Relaxed surfaces of Ba3La2Te10 (I4/mmm)

Miller indices refer to the conventional cell with roughly a = 4.7 Å, c = 49.6 Å. A slab's termination, or an adsorbate's site, needn't be the most stable one. Unless it was free, the lattice is the bulk crystal's, which may come from another functional.

A (110) slab (12 Ba, 8 La and 40 Te atoms), relaxed in r2SCAN+rVV10 with the first 24 atoms held:
60
Lattice="6.5189 0 0 -3.2595 24.7929 0 0 0 28.8378" pbc="T T F"
Ba 3.259 0 12.789
Ba 0 5.586 12.789
Te 3.259 6.532 12.789
Te 0 9.114 12.789
La 3.259 9.731 12.789
La 0 15.062 12.789
Te 3.259 15.679 12.789
Te 0 18.261 12.789
Ba 3.259 19.207 12.789
Te 1.63 2.652 14.419
Te 4.889 2.652 14.419
Te -1.63 12.396 14.419
Te 1.63 12.396 14.419
Te -1.63 22.14 14.419
Te 1.63 22.14 14.419
Ba 0 0 16.049
Ba 3.259 5.586 16.049
Te 0 6.532 16.049
Te 3.259 9.114 16.049
La 0 9.731 16.049
La 3.259 15.062 16.049
Te 0 15.679 16.049
Te 3.259 18.261 16.049
Ba 0 19.207 16.049
Te -1.497 21.993 8.232
Te 1.678 21.983 8.209
Te 1.189 12.85 8.274
Te -0.037 15.259 9.19
Te -0.05 6.676 9.27
Te 3.452 17.99 9.328
Ba -3.218 24.775 9.309
Ba 3.215 5.82 9.522
Te 3.184 9.397 9.481
Ba 0.166 19.036 9.457
La -0.046 9.767 9.743
La 3.237 14.925 9.784
Te 1.761 2.597 10.646
Te 4.808 2.583 10.676
Te 4.851 12.369 11.158
Te -1.592 22.082 11.206
Te 1.67 22.095 11.222
Te 1.568 12.406 11.452
Te -1.568 12.387 17.386
Te 1.592 2.711 17.631
Te 4.849 2.698 17.616
Te 1.668 12.423 17.68
Te -1.761 22.196 18.191
Te 1.711 22.21 18.161
La 3.282 9.868 19.054
La 0.046 15.026 19.095
Ba 3.303 18.973 19.315
Ba -0.166 5.757 19.381
Te 3.335 15.396 19.357
Ba 3.218 0.018 19.529
Te 3.066 6.803 19.51
Te 0.037 9.534 19.648
Te 0.05 18.117 19.568
Te 1.497 2.8 20.606
Te 4.841 2.81 20.628
Te -1.189 11.943 20.563

A (110) slab (12 Ba, 8 La and 40 Te atoms), relaxed in r2SCAN+rVV10 with the first 30 atoms held:
60
Lattice="6.5189 0 0 -3.2595 24.7929 0 0 0 27.2081" pbc="T T F"
Te 1.63 2.652 11.159
Te 4.889 2.652 11.159
Te -1.63 12.396 11.159
Te 1.63 12.396 11.159
Te -1.63 22.14 11.159
Te 1.63 22.14 11.159
Ba 3.259 0 12.789
Ba 0 5.586 12.789
Te 3.259 6.532 12.789
Te 0 9.114 12.789
La 3.259 9.731 12.789
La 0 15.062 12.789
Te 3.259 15.679 12.789
Te 0 18.261 12.789
Ba 3.259 19.207 12.789
Te 1.63 2.652 14.419
Te 4.889 2.652 14.419
Te -1.63 12.396 14.419
Te 1.63 12.396 14.419
Te -1.63 22.14 14.419
Te 1.63 22.14 14.419
Ba 0 0 16.049
Ba 3.259 5.586 16.049
Te 0 6.532 16.049
Te 3.259 9.114 16.049
La 0 9.731 16.049
La 3.259 15.062 16.049
Te 0 15.679 16.049
Te 3.259 18.261 16.049
Ba 0 19.207 16.049
Te 1.679 2.761 8.218
Te 4.84 2.761 8.218
Te -1.63 12.396 8.229
Te 1.63 12.396 8.229
Te -1.58 22.032 8.218
Te 1.58 22.032 8.218
Ba 0 0 9.29
Te 0 6.599 9.326
Te 3.259 18.193 9.326
Ba 3.259 5.715 9.489
Ba 0 19.078 9.489
Te 3.259 9.149 9.658
La 0 9.686 9.704
La 3.259 15.107 9.704
Te 0 15.644 9.658
Te -1.63 12.396 18.18
Te 1.63 12.396 18.18
Te 1.54 2.515 18.301
Te 4.979 2.515 18.301
Te -1.719 22.278 18.301
Te 1.719 22.278 18.301
La 3.259 9.627 19.075
La 0 15.166 19.075
Ba 0 5.648 19.286
Te 0 9.199 19.277
Te 3.259 15.594 19.277
Ba 3.259 19.145 19.286
Te 3.259 6.542 19.62
Te 0 18.251 19.62
Ba 3.259 0 19.737

A (114) slab (12 Ba, 8 La and 40 Te atoms), relaxed in r2SCAN+rVV10 with the first 21 atoms held:
60
Lattice="6.5189 0 0 3.2595 25.6356 0 0 0 28.633" pbc="T T F"
La 3.259 14.567 12.632
Te 6.519 15.163 12.789
Te 4.889 21.827 12.856
Te 8.149 21.827 12.856
Ba 6.519 4.574 13.374
Te 3.259 17.661 13.445
Te 1.63 11.575 13.53
Te 4.889 11.575 13.53
Te 3.259 5.489 13.615
Ba 6.519 18.575 13.686
Te 1.63 1.322 14.205
Te 4.889 1.322 14.205
Te 6.519 7.986 14.272
La 3.259 8.582 14.428
Ba 3.259 23.978 15.106
La 6.519 13.738 15.784
Te 3.259 14.334 15.941
Te 4.889 20.998 16.008
Te 8.149 20.998 16.008
Ba 3.259 3.745 16.527
Te 6.519 16.832 16.598
Te 1.68 2.899 8.231
Te 4.839 2.899 8.231
Ba 3.259 25.605 8.728
Te 3.259 15.81 9.574
Te 4.896 22.679 9.63
Te 8.142 22.679 9.63
La 6.519 15.422 9.754
Te 6.519 18.492 10.102
Ba 3.259 5.519 10.192
Te 6.519 6.432 10.301
Te 4.959 12.327 10.41
Te 8.079 12.327 10.41
Ba 3.259 19.331 10.438
Te 1.628 2.137 11.138
Te 4.891 2.137 11.138
Te 3.259 8.85 11.206
La 6.519 9.365 11.408
Ba 6.519 24.756 11.927
Te 1.643 10.82 16.466
Te 4.876 10.82 16.466
Te 6.519 4.74 16.78
Ba 3.259 17.658 16.912
Te 3.259 7.153 17.293
La 6.519 7.921 17.57
Te 1.522 0.313 17.809
Te 4.997 0.313 17.809
Ba 6.519 23.078 18.49
La 3.259 12.932 18.788
Te 6.519 13.446 18.968
Te 4.852 20.116 19.006
Te 8.185 20.116 19.006
Ba 6.519 3.134 19.699
Te 1.743 10.009 19.81
Te 4.776 10.009 19.81
Ba 6.519 16.774 19.92
Te 3.259 15.842 20.052
Te 3.259 3.869 20.166
La 3.259 6.975 20.368
Te 6.519 6.599 20.586

A (112) slab (12 Ba, 8 La and 40 Te atoms), relaxed in r2SCAN+rVV10 with the first 20 atoms held:
60
Lattice="6.5189 0 0 0 25.0062 0 0 0 28.0351" pbc="T T F"
Ba 0 18.193 11.674
Te 1.63 11.229 12.402
Te 4.889 11.229 12.402
Ba 3.259 23.732 12.402
Ba 0 4.264 13.13
Te 3.259 5.202 13.253
Te 0 7.762 13.59
La 3.259 8.373 13.67
Te 1.63 20.889 13.672
Te 4.889 20.889 13.672
Te 1.63 1.143 14.363
Te 4.889 1.143 14.363
La 0 13.659 14.365
Te 3.259 14.27 14.445
Te 0 16.83 14.782
Ba 3.259 17.768 14.905
Te 1.63 10.804 15.633
Te 4.889 10.804 15.633
Ba 0 23.307 15.633
Ba 3.259 3.839 16.362
Te 3.259 14.887 7.953
Te 0 17.658 8.064
Te 1.678 2.053 8.228
Te 4.841 2.053 8.228
La 0 14.57 8.258
Ba 3.259 18.418 8.428
Ba 0 24.178 8.961
Te 1.544 11.6 9.219
Te 4.975 11.6 9.219
Te 0 5.737 9.85
Ba 3.259 4.842 9.864
Te 1.739 21.426 9.974
Te 4.78 21.426 9.974
Te 3.259 8.245 10.449
La 0 8.778 10.586
La 3.259 14.012 11.143
Te 1.626 1.595 11.181
Te 4.893 1.595 11.181
Te 0 14.753 11.33
Te 3.259 17.229 11.538
Te 0 4.804 16.497
Te 3.259 7.279 16.705
La 0 8.02 16.892
Te 1.633 20.437 16.855
Te 4.885 20.437 16.855
La 3.259 13.254 17.449
Te 0 13.787 17.586
Te 1.52 0.606 18.061
Te 4.998 0.606 18.061
Te 3.259 16.295 18.185
Ba 0 17.19 18.171
Te 1.716 10.432 18.816
Te 4.803 10.432 18.816
Ba 3.259 22.86 19.074
Ba 0 3.614 19.607
La 3.259 7.462 19.777
Te 1.582 19.98 19.807
Te 4.937 19.98 19.807
Te 3.259 4.374 19.971
Te 0 7.146 20.082

A (116) slab (12 Ba, 8 La and 40 Te atoms), relaxed in r2SCAN+rVV10 with the first 28 atoms held:
60
Lattice="6.5189 0 0 0 26.6515 0 0 0 26.8616" pbc="T T F"
Te 0 1.293 11.279
La 0 10.424 11.377
Te 1.63 23.738 11.372
Te 4.889 23.738 11.372
Te 3.259 10.998 11.603
Te 1.63 7.346 11.915
Te 4.889 7.346 11.915
Ba 3.259 20.672 11.915
Te 3.259 3.695 12.227
La 0 4.268 12.453
Te 1.63 17.607 12.458
Te 4.889 17.607 12.458
Te 0 13.4 12.55
Ba 3.259 14.28 12.897
Ba 0 25.869 13.964
Te 3.259 0.097 14.311
La 3.259 9.228 14.409
Te 1.63 22.542 14.404
Te 4.889 22.542 14.404
Te 0 9.802 14.635
Te 1.63 6.15 14.947
Te 4.889 6.15 14.947
Ba 0 19.476 14.947
Te 0 2.499 15.259
La 3.259 3.072 15.485
Te 1.63 16.411 15.49
Te 4.889 16.411 15.49
Te 3.259 12.204 15.582
Te 3.259 2.608 7.929
Ba 0 1.665 7.971
Te 0 12.008 8.479
Te 1.661 24.891 8.475
Te 4.858 24.891 8.475
La 3.259 11.64 8.636
Ba 0 21.888 8.793
Te 1.712 8.418 8.937
Te 4.807 8.418 8.937
Te 0 4.839 9.299
Te 3.259 14.64 9.323
Te 1.633 18.866 9.388
Te 4.886 18.866 9.388
La 3.259 5.345 9.521
Ba 0 15.416 9.765
Ba 3.259 0.491 10.86
Ba 0 13.006 16.001
Ba 3.259 24.732 17.096
La 0 8.151 17.341
Te 1.626 21.282 17.474
Te 4.893 21.282 17.474
Te 0 25.508 17.538
Te 3.259 8.658 17.563
Te 1.548 5.079 17.924
Te 4.971 5.079 17.924
Ba 3.259 18.26 18.069
La 0 1.857 18.225
Te 3.259 1.488 18.382
Te 1.599 15.257 18.387
Te 4.92 15.257 18.387
Te 0 10.888 18.933
Ba 3.259 11.832 18.891

A (118) slab (12 Ba, 8 La and 40 Te atoms), relaxed in r2SCAN+rVV10 with the first 21 atoms held:
60
Lattice="6.5189 0 0 3.2595 28.012 0 0 0 27.9092" pbc="T T F"
La 3.259 7.263 12.311
Te 6.519 0.482 12.427
Te 1.63 4.145 12.512
Te 4.889 4.145 12.512
Te 6.519 7.809 12.597
La 3.259 1.027 12.714
Te 4.889 20.499 13.747
Te 8.149 20.499 13.747
Ba 6.519 23.854 13.67
Te 3.259 10.094 13.799
Ba 6.519 17.393 13.955
Te 3.259 24.691 14.11
Ba 6.519 10.931 14.239
Te 4.889 14.286 14.162
Te 8.149 14.286 14.162
La 6.519 5.746 15.195
Te 6.519 26.976 15.312
Te 1.63 2.628 15.397
Te 4.889 2.628 15.397
Te 3.259 6.291 15.482
La 3.259 27.522 15.599
Ba 6.519 26.874 7.939
Te 4.757 23.603 8.041
Te 8.281 23.603 8.041
Te 3.259 27.892 8.018
Ba 6.519 20.68 8.08
Te 5.134 17.545 8.344
Te 7.904 17.545 8.344
Te 3.259 9.069 9.512
Te 3.259 1.891 9.648
La 6.519 8.688 9.69
Te 1.599 5.503 9.778
Te 4.92 5.503 9.778
La 6.519 2.362 9.908
Te 6.519 11.587 10.711
Ba 3.259 25.431 10.714
Ba 3.259 18.71 11.002
Ba 3.259 12.217 11.141
Te 4.88 21.886 11.099
Te 8.158 21.886 11.099
Te 6.519 26.191 11.218
Te 4.891 15.563 11.497
Te 8.146 15.563 11.497
Te 4.907 18.821 16.704
Te 8.131 18.821 16.704
Ba 3.259 22.346 16.664
Te 6.519 8.575 16.826
Ba 3.259 15.766 17.017
Ba 3.259 9.384 17.131
Te 1.559 12.752 17.057
Te 4.96 12.752 17.057
Te 6.519 23.059 17.179
La 3.259 4.224 17.953
Te 6.519 4.599 18.248
La 6.519 25.983 18.2
Te 3.259 25.609 18.251
Te 1.89 1.11 18.611
Te 4.629 1.11 18.611
Te 3.259 6.893 19.814
Ba 6.519 7.377 19.933
